Relaxed surfaces of NdRu2Ge2 (I4/mmm)

Miller indices refer to the conventional cell with roughly a = 4.3 Å, c = 10.0 Å. A slab's termination, or an adsorbate's site, needn't be the most stable one. Unless it was free, the lattice is the bulk crystal's, which may come from another functional.

A (001) slab with O added as an adsorbate (8 Ge, 4 Nd, 1 O and 8 Ru atoms), relaxed in RPBE with the first 13 atoms held:
21
Lattice="6.1131 0 0 0 6.1131 0 0 0 25.6818" pbc="T T F"
Nd 0 0 7.013
Ge 3.057 0 7.832
Ge 0 3.057 7.832
Ru 1.557 1.557 9.061
Ru 4.556 1.557 9.061
Ru 1.557 4.556 9.061
Ru 4.556 4.556 9.061
Ge 0 0 10.203
Ge 3.057 3.057 10.301
Nd 3.057 0 11.591
Nd 0 3.057 11.591
Ge 0 0 12.881
Ge 3.057 3.057 12.978
Ru 1.492 1.521 14.113
Ru 4.622 1.521 14.113
Ru 1.48 4.572 14.068
Ru 4.633 4.572 14.068
Ge 3.057 0.002 15.236
Ge 0 3.038 15.336
Nd 3.057 3.348 16.429
O 3.057 5.478 16.982

A (001) slab with O added as an adsorbate (8 Ge, 4 Nd, 1 O and 8 Ru atoms), relaxed in RPBE with the first 13 atoms held:
21
Lattice="6.1131 0 0 0 6.1131 0 0 0 25.6818" pbc="T T F"
Nd 0 0 7.013
Ge 3.057 0 7.832
Ge 0 3.057 7.832
Ru 1.557 1.557 9.061
Ru 4.556 1.557 9.061
Ru 1.557 4.556 9.061
Ru 4.556 4.556 9.061
Ge 0 0 10.203
Ge 3.057 3.057 10.301
Nd 3.057 0 11.591
Nd 0 3.057 11.591
Ge 0 0 12.881
Ge 3.057 3.057 12.978
Ru 1.491 1.531 14.088
Ru 4.622 1.531 14.088
Ru 1.491 4.583 14.088
Ru 4.622 4.582 14.088
Ge 3.057 0 15.26
Ge 0 3.057 15.326
Nd 3.057 3.057 16.336
O 3.059 0 17.035

A (001) slab with CO added as an adsorbate (1 C, 8 Ge, 4 Nd, 1 O and 8 Ru atoms), relaxed in RPBE with the first 13 atoms held:
22
Lattice="6.1131 0 0 0 6.1131 0 0 0 25.6818" pbc="T T F"
Nd 0 0 7.013
Ge 3.057 0 7.832
Ge 0 3.057 7.832
Ru 1.557 1.557 9.061
Ru 4.556 1.557 9.061
Ru 1.557 4.556 9.061
Ru 4.556 4.556 9.061
Ge 0 0 10.203
Ge 3.057 3.057 10.301
Nd 3.057 0 11.591
Nd 0 3.057 11.591
Ge 0 0 12.881
Ge 3.057 3.057 12.978
Ru 1.493 1.493 14.009
Ru 4.578 1.513 14.162
Ru 1.513 4.578 14.162
Ru 4.684 4.684 14.479
Ge 2.853 0.088 15.446
Ge 0.088 2.853 15.446
C 5.219 5.219 16.186
Nd 3.04 3.04 16.279
O 5.52 5.52 17.292

A (001) slab with CO added as an adsorbate (1 C, 8 Ge, 4 Nd, 1 O and 8 Ru atoms), relaxed in RPBE with the first 13 atoms held:
22
Lattice="6.1131 0 0 0 6.1131 0 0 0 25.6818" pbc="T T F"
Nd 0 0 7.013
Ge 3.057 0 7.832
Ge 0 3.057 7.832
Ru 1.557 1.557 9.061
Ru 4.556 1.557 9.061
Ru 1.557 4.556 9.061
Ru 4.556 4.556 9.061
Ge 0 0 10.203
Ge 3.057 3.057 10.301
Nd 3.057 0 11.591
Nd 0 3.057 11.591
Ge 0 0 12.881
Ge 3.057 3.057 12.978
Ru 1.488 1.528 14.066
Ru 1.488 4.585 14.066
Ru 4.606 1.441 14.335
Ru 4.606 4.672 14.335
Ge 2.701 0 15.539
Ge 0.077 3.057 15.455
C 5.131 0 15.741
Nd 3.085 3.057 16.296
O 5.522 0 16.882

A (001) slab (8 Ge, 4 Nd and 8 Ru atoms), relaxed in RPBE with the first 13 atoms held:
20
Lattice="6.1131 0 0 0 6.1131 0 0 0 25.6818" pbc="T T F"
Nd 0 0 7.013
Ge 3.057 0 7.832
Ge 0 3.057 7.832
Ru 1.557 1.557 9.061
Ru 4.556 1.557 9.061
Ru 1.557 4.556 9.061
Ru 4.556 4.556 9.061
Ge 0 0 10.203
Ge 3.057 3.057 10.301
Nd 3.057 0 11.591
Nd 0 3.057 11.591
Ge 0 0 12.881
Ge 3.057 3.057 12.978
Ru 1.5 1.5 14.12
Ru 4.613 1.5 14.12
Ru 1.5 4.613 14.12
Ru 4.613 4.613 14.12
Ge 3.056 0 15.349
Ge 0 3.056 15.349
Nd 3.056 3.056 16.169

A (001) slab with H added as an adsorbate (8 Ge, 1 H, 4 Nd and 8 Ru atoms), relaxed in RPBE with the first 13 atoms held:
21
Lattice="6.1131 0 0 0 6.1131 0 0 0 25.6818" pbc="T T F"
Nd 0 0 7.013
Ge 3.057 0 7.832
Ge 0 3.057 7.832
Ru 1.557 1.557 9.061
Ru 4.556 1.557 9.061
Ru 1.557 4.556 9.061
Ru 4.556 4.556 9.061
Ge 0 0 10.203
Ge 3.057 3.057 10.301
Nd 3.057 0 11.591
Nd 0 3.057 11.591
Ge 0 0 12.881
Ge 3.057 3.057 12.978
Ru 4.586 1.477 14.123
Ru 4.586 4.636 14.123
Ru 1.522 1.481 14.151
Ru 1.522 4.632 14.151
Ge 6.111 3.057 15.285
Ge 3.048 0 15.422
Nd 3.177 3.057 16.197
H 5.738 3.057 16.916

A (001) slab with H added as an adsorbate (8 Ge, 1 H, 4 Nd and 8 Ru atoms), relaxed in RPBE with the first 13 atoms held:
21
Lattice="6.1131 0 0 0 6.1131 0 0 0 25.6818" pbc="T T F"
Nd 0 0 7.013
Ge 3.057 0 7.832
Ge 0 3.057 7.832
Ru 1.557 1.557 9.061
Ru 4.556 1.557 9.061
Ru 1.557 4.556 9.061
Ru 4.556 4.556 9.061
Ge 0 0 10.203
Ge 3.057 3.057 10.301
Nd 3.057 0 11.591
Nd 0 3.057 11.591
Ge 0 0 12.881
Ge 3.057 3.057 12.978
Ru 1.522 1.479 14.14
Ru 4.591 1.479 14.14
Ru 1.522 4.634 14.14
Ru 4.591 4.634 14.14
Ge 0 3.057 15.293
Ge 3.057 0 15.426
Nd 3.057 3.057 16.188
H 0 3.057 16.944

A (001) slab with S added as an adsorbate (8 Ge, 4 Nd, 8 Ru and 1 S atoms), relaxed in RPBE with the first 13 atoms held:
21
Lattice="6.1131 0 0 0 6.1131 0 0 0 25.6818" pbc="T T F"
Nd 0 0 7.013
Ge 3.057 0 7.832
Ge 0 3.057 7.832
Ru 1.557 1.557 9.061
Ru 4.556 1.557 9.061
Ru 1.557 4.556 9.061
Ru 4.556 4.556 9.061
Ge 0 0 10.203
Ge 3.057 3.057 10.301
Nd 3.057 0 11.591
Nd 0 3.057 11.591
Ge 0 0 12.881
Ge 3.057 3.057 12.978
Ru 1.489 1.526 14.099
Ru 4.624 1.526 14.099
Ru 1.486 4.579 14.087
Ru 4.627 4.579 14.087
Ge 3.057 0.002 15.226
Ge 0 3.047 15.328
Nd 3.057 3.179 16.43
S 3.057 5.844 17.486

A (001) slab with S added as an adsorbate (8 Ge, 4 Nd, 8 Ru and 1 S atoms), relaxed in RPBE with the first 13 atoms held:
21
Lattice="6.1131 0 0 0 6.1131 0 0 0 25.6818" pbc="T T F"
Nd 0 0 7.013
Ge 3.057 0 7.832
Ge 0 3.057 7.832
Ru 1.557 1.557 9.061
Ru 4.556 1.557 9.061
Ru 1.557 4.556 9.061
Ru 4.556 4.556 9.061
Ge 0 0 10.203
Ge 3.057 3.057 10.301
Nd 3.057 0 11.591
Nd 0 3.057 11.591
Ge 0 0 12.881
Ge 3.057 3.057 12.978
Ru 1.532 1.487 14.092
Ru 4.581 1.487 14.092
Ru 1.532 4.627 14.092
Ru 4.581 4.627 14.092
Ge 0 3.057 15.214
Ge 3.057 0 15.33
Nd 3.057 3.057 16.426
S 0 3.057 17.469
